Relaxed structures from a DFT study of a recoiling C atom in SiC (F-43m); bonded to 4 Si, 184-atom cell at 0 K, 52° from pointing at a bonded neighbour, on a line that passes 0.2 Å from the C atom 4.3 Å ahead

They can include metastable forms, forms that only their symmetry keeps from distorting, and reference structures, such as a clean host or a free molecule. Many lattices were held, and may come from another functional. Learned potentials proposed many of the starting structures, and made any amorphous part.

A supercell (92 C and 92 Si atoms), relaxed in r2SCAN:
184
Lattice="-10.8899 4.3559 6.5339 2.178 2.178 13.0678 0 13.0678 4.3559" pbc="T T T"
Si 0 0 0
Si 0 2.178 2.178
Si 0 6.534 2.178
C -1.089 1.089 3.267
C -3.267 3.267 3.267
C -1.089 5.445 3.267
Si -2.178 2.178 4.356
Si -4.356 4.356 4.356
Si 0 4.356 4.356
Si -2.178 6.534 4.356
Si 0 8.712 4.356
C -5.445 3.267 5.445
C -1.089 3.267 5.445
C -7.623 5.445 5.445
C -3.267 5.445 5.445
C -5.445 7.623 5.445
C -1.089 7.623 5.445
C -3.267 9.801 5.445
C -1.089 11.979 5.445
Si 0 2.178 6.534
Si -6.534 4.356 6.534
Si -2.178 4.356 6.534
Si -8.712 6.534 6.534
Si -4.356 6.534 6.534
Si 0 6.534 6.534
Si -6.534 8.712 6.534
Si -2.178 8.712 6.534
Si -4.356 10.89 6.534
Si 0 10.89 6.534
Si -2.178 13.068 6.534
C -3.267 3.267 7.623
C 1.089 3.267 7.623
C -9.801 5.445 7.623
C -5.445 5.445 7.623
C -1.089 5.445 7.623
C -7.623 7.623 7.623
C -3.267 7.623 7.623
C -5.445 9.801 7.623
C -1.089 9.801 7.623
C -7.623 11.979 7.623
C -3.267 11.979 7.623
C -5.445 14.157 7.623
Si -8.712 4.356 8.712
Si -4.356 4.356 8.712
Si 0 4.356 8.712
Si -6.534 6.534 8.712
Si -2.178 6.534 8.712
Si -8.712 8.712 8.712
Si -4.356 8.712 8.712
Si 0 8.712 8.712
Si -6.534 10.89 8.712
Si -2.178 10.89 8.712
Si -8.712 13.068 8.712
Si -4.356 13.068 8.712
Si 0 13.068 8.712
Si -6.534 15.246 8.712
C -1.089 3.267 9.801
C -7.623 5.445 9.801
C -3.267 5.445 9.801
C 1.089 5.445 9.801
C -9.801 7.623 9.801
C -5.445 7.623 9.801
C -1.089 7.623 9.801
C -7.623 9.801 9.801
C -3.267 9.801 9.801
C 1.089 9.801 9.801
C -9.801 11.979 9.801
C -5.445 11.979 9.801
C -1.089 11.979 9.801
C -7.623 14.157 9.801
C -3.267 14.157 9.801
Si -6.534 4.356 10.89
Si -2.178 4.356 10.89
Si -8.712 6.534 10.89
Si -4.356 6.534 10.89
Si 0 6.534 10.89
Si -6.534 8.712 10.89
Si -2.178 8.712 10.89
Si -8.712 10.89 10.89
Si -4.356 10.89 10.89
Si 0 10.89 10.89
Si -6.534 13.068 10.89
Si -2.178 13.068 10.89
Si -8.712 15.246 10.89
Si -4.356 15.246 10.89
C 1.089 3.267 11.979
C -9.801 5.445 11.979
C -5.445 5.445 11.979
C -1.089 5.445 11.979
C -7.623 7.623 11.979
C -3.267 7.623 11.979
C 1.089 7.623 11.979
C -9.801 9.801 11.979
C -5.445 9.801 11.979
C -1.089 9.801 11.979
C -7.623 11.979 11.979
C -3.267 11.979 11.979
C 1.089 11.979 11.979
C -9.801 14.157 11.979
C -5.445 14.157 11.979
C -1.089 14.157 11.979
C -7.623 16.335 11.979
Si -4.356 4.356 13.068
Si 0 4.356 13.068
Si -6.534 6.534 13.068
Si -2.178 6.534 13.068
Si -8.712 8.712 13.068
Si -4.356 8.712 13.068
Si 0 8.712 13.068
Si -6.534 10.89 13.068
Si -2.178 10.89 13.068
Si -8.712 13.068 13.068
Si -4.356 13.068 13.068
Si 0 13.068 13.068
Si -6.534 15.246 13.068
Si -2.178 15.246 13.068
C -7.623 5.445 14.157
C -3.267 5.445 14.157
C 1.089 5.445 14.157
C -5.445 7.623 14.157
C -1.089 7.623 14.157
C -7.623 9.801 14.157
C -3.267 9.801 14.157
C 1.089 9.801 14.157
C -9.801 11.979 14.157
C -5.445 11.979 14.157
C -1.089 11.979 14.157
C -7.623 14.157 14.157
C -3.267 14.157 14.157
C 1.089 14.157 14.157
C -9.801 16.335 14.157
C -5.445 16.335 14.157
Si -2.178 4.356 15.246
Si -8.712 6.534 15.246
Si -4.356 6.534 15.246
Si 0 6.534 15.246
Si -6.534 8.712 15.246
Si -2.178 8.712 15.246
Si -8.712 10.89 15.246
Si -4.356 10.89 15.246
Si 0 10.89 15.246
Si -6.534 13.068 15.246
Si -2.178 13.068 15.246
Si -8.712 15.246 15.246
Si -4.356 15.246 15.246
Si 0 15.246 15.246
C -5.445 5.445 16.335
C -7.623 7.623 16.335
C -3.267 7.623 16.335
C -5.445 9.801 16.335
C -1.089 9.801 16.335
C -7.623 11.979 16.335
C -3.267 11.979 16.335
C 1.089 11.979 16.335
C -5.445 14.157 16.335
C -1.089 14.157 16.335
C -7.623 16.335 16.335
C -3.267 16.335 16.335
Si -6.534 6.534 17.424
Si -8.712 8.712 17.424
Si -4.356 8.712 17.424
Si -6.534 10.89 17.424
Si -2.178 10.89 17.424
Si -8.712 13.068 17.424
Si -4.356 13.068 17.424
Si 0 13.068 17.424
Si -6.534 15.246 17.424
Si -2.178 15.246 17.424
Si -8.712 17.424 17.424
C -7.623 9.801 18.513
C -5.445 11.979 18.513
C -7.623 14.157 18.513
C -3.267 14.157 18.513
C -5.445 16.335 18.513
C -1.089 16.335 18.513
Si -8.712 10.89 19.602
Si -6.534 13.068 19.602
Si -8.712 15.246 19.602
Si -4.356 15.246 19.602
Si -6.534 17.424 19.602
C -7.623 11.979 20.691
C -7.623 16.335 20.691
Si -8.712 17.424 21.78
C -7.623 18.513 22.869

A supercell after a recoil (92 C and 92 Si atoms), relaxed in r2SCAN:
184
Lattice="-10.8899 4.3559 6.5339 2.178 2.178 13.0678 0 13.0678 4.3559" pbc="T T T"
Si 0.17 2.054 2.328
C -0.977 5.437 3.225
C -1.062 1.061 3.331
C -3.198 3.254 3.259
Si -4.284 4.37 4.326
Si -2.05 6.539 4.279
Si 0.066 8.72 4.337
Si -2.137 2.179 4.378
Si 0.056 4.365 4.374
C -3.09 5.434 5.315
C -5.422 3.324 5.444
C -1.033 3.264 5.449
C -5.364 7.582 5.433
C -1.015 7.634 5.418
C -3.179 9.824 5.432
C -0.938 12.07 5.421
Si -6.719 4.367 6.372
Si -8.808 6.422 6.366
Si -4.08 6.558 6.371
Si -2.104 4.361 6.517
Si 0.059 6.554 6.527
Si -6.507 8.63 6.536
Si -2.082 8.741 6.518
Si -4.304 10.87 6.531
Si 0.071 10.918 6.532
Si -2.101 13.07 6.536
Si 0.025 2.175 6.554
C -3.172 3.259 7.635
C 1.122 3.276 7.61
C -6.063 5.442 7.624
C -4.712 5.46 7.62
C -1.036 5.46 7.613
C -7.715 7.541 7.612
C -3.155 7.651 7.602
C -5.413 9.755 7.613
C -1.019 9.825 7.615
C -7.557 11.971 7.618
C -3.214 11.968 7.618
C -5.383 14.161 7.617
Si 0.045 4.366 8.699
Si -2.094 6.548 8.727
Si -8.7 8.699 8.719
Si -4.32 8.667 8.693
Si 0.066 8.731 8.711
Si -10.81 10.892 8.684
Si -6.481 10.872 8.707
Si -2.136 10.877 8.715
Si -8.648 13.072 8.698
Si -4.302 13.072 8.712
Si -6.479 15.26 8.69
Si 0.015 13.041 8.774
Si -4.091 4.353 8.867
Si -8.817 4.474 8.872
Si -6.718 6.528 8.867
C -1.025 3.268 9.799
C 1.129 5.473 9.763
C -5.423 7.57 9.795
C -1.015 7.642 9.805
C -7.572 9.781 9.794
C -3.232 9.776 9.793
C 1.147 9.797 9.819
C -9.733 11.984 9.785
C -5.396 11.978 9.795
C -1.071 11.957 9.837
C -7.57 14.182 9.792
C -3.241 14.176 9.822
C -3.087 5.467 9.927
C -9.735 7.634 9.876
C -7.668 5.442 9.985
Si -6.483 4.363 10.936
Si -4.29 6.522 10.915
Si 0.069 6.542 10.893
Si -6.486 8.701 10.9
Si -2.125 8.71 10.89
Si -8.655 10.892 10.882
Si -4.31 10.885 10.883
Si 0.046 10.877 10.904
Si -6.485 13.089 10.88
Si -2.151 13.072 10.904
Si -8.702 15.26 10.867
Si -4.328 15.294 10.907
Si -2.048 4.352 10.959
Si -8.707 6.55 11.01
C 1.135 3.285 11.915
C -9.794 5.431 12.038
C -5.378 5.443 12.005
C -0.968 5.445 12.023
C -7.569 7.638 12.022
C -3.203 7.624 11.988
C 1.157 7.615 11.989
C -9.744 9.817 11.986
C -5.392 9.798 11.975
C -1.04 9.793 11.988
C -7.567 11.992 11.966
C -3.236 11.985 11.982
C 1.142 11.963 11.982
C -1.047 14.146 11.989
C -9.755 14.169 11.965
C -5.426 14.21 11.977
C -7.725 16.421 11.976
Si -4.283 4.349 13.075
Si 0.11 4.335 13.084
Si -6.474 6.535 13.081
Si -2.095 6.527 13.071
Si -8.664 8.731 13.08
Si -4.294 8.715 13.065
Si 0.067 8.706 13.068
Si -6.48 10.902 13.056
Si -2.13 10.894 13.063
Si -8.654 13.093 13.053
Si -4.321 13.096 13.062
Si 0.051 13.058 13.057
Si -2.109 15.234 13.075
Si -6.52 15.338 13.055
C -7.572 5.438 14.148
C -7.57 9.824 14.149
C 1.153 9.803 14.15
C -9.743 12.006 14.144
C -5.391 11.994 14.143
C -1.037 11.982 14.149
C -7.569 14.195 14.145
C 1.139 14.15 14.13
C 1.262 5.344 14.182
C -3.19 5.439 14.15
C -5.381 7.628 14.152
C -0.991 7.597 14.16
C -3.202 9.8 14.151
C -3.217 14.166 14.16
C -9.784 16.312 14.228
C -5.378 16.392 14.159
Si -2.104 4.349 15.238
Si -8.682 6.534 15.208
Si -4.284 6.533 15.22
Si 0.116 6.489 15.245
Si -6.481 8.724 15.22
Si -2.095 8.706 15.229
Si -8.658 10.916 15.228
Si -4.294 10.9 15.226
Si 0.063 10.9 15.229
Si -6.478 13.088 15.227
Si -2.118 13.072 15.242
Si 0.06 15.24 15.222
Si -8.658 15.242 15.27
Si -4.297 15.255 15.254
C -5.382 5.434 16.28
C -7.608 7.632 16.264
C -3.193 7.624 16.301
C -5.384 9.817 16.302
C -1.011 9.806 16.313
C -7.565 12 16.313
C -3.203 11.978 16.328
C 1.157 11.989 16.316
C -5.383 14.154 16.332
C -1.019 14.162 16.327
C -3.191 16.328 16.348
C -7.565 16.321 16.356
Si -6.52 6.52 17.293
Si -8.684 8.735 17.356
Si -4.293 8.714 17.366
Si -6.475 10.901 17.389
Si -2.1 10.896 17.406
Si -8.648 13.061 17.429
Si -4.292 13.056 17.423
Si 0.106 13.11 17.407
Si -6.472 15.232 17.428
Si -2.106 15.236 17.431
Si -8.666 17.411 17.435
C -5.481 7.635 18.319
C -7.601 9.829 18.432
C -5.378 11.949 18.507
C -7.554 14.14 18.513
C -3.204 14.146 18.513
C -5.377 16.32 18.504
C -1.011 16.326 18.512
Si -8.538 6.649 19.453
Si -8.638 10.867 19.597
Si -6.462 13.05 19.596
Si -8.648 15.232 19.59
Si -4.291 15.239 19.599
Si -6.474 17.408 19.574
C -7.56 11.975 20.677
C -7.56 16.324 20.666
Si -8.66 17.414 21.737
C -7.56 18.5 22.78

A supercell after a recoil (92 C and 92 Si atoms), relaxed in r2SCAN:
184
Lattice="-10.8899 4.3559 6.5339 2.178 2.178 13.0678 0 13.0678 4.3559" pbc="T T T"
Si -0.081 0.115 0.107
Si -0.064 2.057 2.052
C -1.077 1.071 3.275
C -3.208 3.261 3.256
C -1.029 5.432 3.254
Si -4.296 4.342 4.332
Si 0.057 4.311 4.309
Si -2.112 6.524 4.344
Si 0.042 8.699 4.35
Si -2.131 2.171 4.352
C -5.357 3.159 5.339
C -1.032 3.258 5.429
C -3.209 5.431 5.441
C -1.035 7.615 5.442
C -3.213 9.795 5.445
C -5.37 7.598 5.46
C -1.085 11.961 5.457
Si -6.663 4.048 6.228
Si 0.059 2.178 6.52
Si -2.107 4.353 6.527
Si 0.061 6.525 6.524
Si -4.171 6.612 6.53
Si -6.449 8.718 6.547
Si -2.081 8.751 6.534
Si -4.3 10.884 6.535
Si 0.078 10.934 6.516
Si -2.156 13.051 6.546
Si -8.451 6.36 6.699
C -6.233 5.226 7.402
C -3.211 3.265 7.607
C 1.135 3.271 7.614
C -1.026 5.447 7.625
C -3.144 7.689 7.646
C -5.373 9.808 7.632
C -0.995 9.837 7.62
C -7.572 11.968 7.616
C -3.224 11.965 7.631
C -5.388 14.113 7.585
C -7.492 7.668 7.664
C -5.076 5.737 7.906
Si -8.441 4.527 8.537
Si -6.491 15.173 8.64
Si 0.061 4.356 8.718
Si -2.086 6.556 8.727
Si -8.651 8.701 8.702
Si -4.277 8.749 8.744
Si 0.077 8.731 8.705
Si -10.831 10.881 8.703
Si -6.484 10.883 8.714
Si -2.102 10.904 8.714
Si -8.669 13.055 8.7
Si -4.307 13.052 8.711
Si 0.08 13.087 8.672
Si -4.176 4.356 8.783
Si -6.413 6.651 8.822
C -9.752 7.535 9.711
C -1.045 3.269 9.794
C 1.155 5.442 9.818
C -7.486 5.496 9.846
C -1.005 7.645 9.809
C -7.578 9.803 9.811
C -3.184 9.829 9.817
C -9.754 11.973 9.795
C -5.396 11.975 9.805
C -1.002 11.991 9.783
C -7.588 14.142 9.781
C -3.208 14.143 9.797
C -3.154 5.476 9.854
C -5.352 7.733 9.905
Si -6.444 4.377 10.897
Si -2.101 4.363 10.914
Si -8.648 6.532 10.878
Si 0.07 6.542 10.896
Si -4.279 6.573 10.922
Si -2.103 8.729 10.899
Si -6.476 8.765 10.938
Si -8.663 10.889 10.887
Si -4.294 10.902 10.902
Si 0.075 10.899 10.876
Si -6.488 13.063 10.887
Si -2.105 13.066 10.878
Si -8.719 15.202 10.878
Si -4.297 15.22 10.878
C -7.588 16.203 11.932
C 1.089 3.283 11.954
C -9.74 5.452 11.967
C -5.365 5.46 11.99
C -1.038 5.466 11.985
C -7.573 7.639 11.982
C 1.169 7.62 11.978
C -3.192 7.651 12
C -9.75 9.779 11.954
C -5.385 9.843 12.015
C -1.008 9.81 11.977
C -7.576 11.983 11.981
C -3.194 11.984 11.979
C 1.156 11.986 11.971
C -9.775 14.136 11.976
C -5.376 14.14 11.972
C -1.026 14.159 11.971
Si -4.294 4.358 13.072
Si 0.027 4.372 13.054
Si -6.48 6.542 13.063
Si -2.12 6.549 13.076
Si -8.66 8.716 13.067
Si -4.298 8.73 13.078
Si 0.073 8.711 13.065
Si -6.481 10.91 13.085
Si -2.111 10.89 13.066
Si -8.659 13.071 13.066
Si -4.29 13.061 13.068
Si 0.06 13.066 13.062
Si -6.455 15.223 13.053
Si -2.118 15.238 13.061
C -9.692 16.451 14.044
C -7.572 5.448 14.146
C 1.105 5.462 14.132
C -5.367 16.352 14.136
C -3.209 5.446 14.161
C -5.39 7.629 14.157
C -1.027 7.633 14.156
C -7.571 9.808 14.161
C -3.205 9.81 14.163
C 1.153 9.802 14.156
C -9.738 11.974 14.156
C -5.386 11.989 14.168
C -1.027 11.979 14.154
C -7.558 14.159 14.155
C -3.208 14.155 14.154
C 1.137 14.162 14.152
Si -2.125 4.348 15.238
Si -8.674 6.535 15.227
Si -4.307 6.531 15.242
Si 0.05 6.535 15.237
Si -6.484 8.713 15.246
Si -2.114 8.715 15.24
Si 0.061 10.89 15.241
Si -2.122 13.061 15.243
Si -4.294 15.245 15.243
Si 0.038 15.243 15.234
Si -8.637 15.303 15.191
Si -8.653 10.887 15.259
Si -4.301 10.89 15.251
Si -6.477 13.061 15.262
C -5.409 5.428 16.319
C -7.601 7.622 16.308
C -3.197 7.614 16.321
C -5.381 9.789 16.343
C -1.025 9.797 16.333
C -3.207 11.969 16.337
C 1.138 11.98 16.336
C -9.718 14.188 16.306
C -5.385 14.157 16.333
C -1.041 14.152 16.328
C -3.209 16.335 16.335
C -7.549 16.35 16.319
C -7.556 11.954 16.366
Si -6.543 6.525 17.376
Si -4.281 8.691 17.406
Si -2.116 10.88 17.424
Si -8.644 13.077 17.419
Si -4.301 13.055 17.419
Si 0.04 13.062 17.418
Si -6.478 15.248 17.414
Si -2.127 15.238 17.42
Si -8.651 17.43 17.407
Si -8.649 8.698 17.452
Si -6.467 10.835 17.476
C -5.413 7.571 18.382
C -5.377 11.964 18.518
C -3.211 14.139 18.502
C -7.56 14.163 18.515
C -5.391 16.329 18.504
C -1.041 16.331 18.507
C -7.526 9.693 18.615
Si -8.636 10.859 19.608
Si -6.477 13.055 19.598
Si -4.306 15.219 19.579
Si -8.655 15.255 19.604
Si -6.49 17.417 19.586
C -7.564 11.969 20.689
C -7.576 16.353 20.705
Si -8.677 17.454 21.805
C -7.606 18.582 22.934
